Relaxed structures from a DFT study of gaseous CF3COF; name: trifluoroacetyl fluoride

They can include metastable forms and fragments. An ion may have rearranged or come apart. Learned potentials proposed many of the starting structures.

The neutral form of the molecule with SMILES FC(F)(F)C(F)=O (2 C, 4 F and 1 O atoms, singlet), relaxed in ωB97X-D3(BJ):
7
pbc="F F F"
F -1.291 -1.073 -0.191
C -0.618 0.021 0.137
F -1.142 1.065 -0.51
F -0.735 0.228 1.451
C 0.875 -0.137 -0.24
F 1.538 0.969 0.096
O 1.373 -1.073 -0.743

The cation of the molecule with SMILES FC(F)(F)C(F)=O (2 C, 4 F and 1 O atoms, charge +1, doublet), relaxed in ωB97X-D3(BJ):
7
pbc="F F F"
F -1.369 -0.97 -0.364
C -0.845 0.099 0.085
F -1.013 1.151 -0.626
F -0.91 0.269 1.354
C 1.097 -0.189 -0.136
F 1.665 0.893 0.179
O 1.375 -1.252 -0.493

The anion of the molecule with SMILES FC(F)(F)C(F)=O (2 C, 4 F and 1 O atoms, charge -1, doublet), relaxed in ωB97X-D3(BJ):
7
pbc="F F F"
F -1.385 -1.016 -0.143
C -0.566 0.035 0.099
F -0.946 0.999 -0.808
F -0.933 0.537 1.307
C 0.886 -0.384 0.035
F 1.619 0.796 0.484
O 1.325 -0.967 -0.974
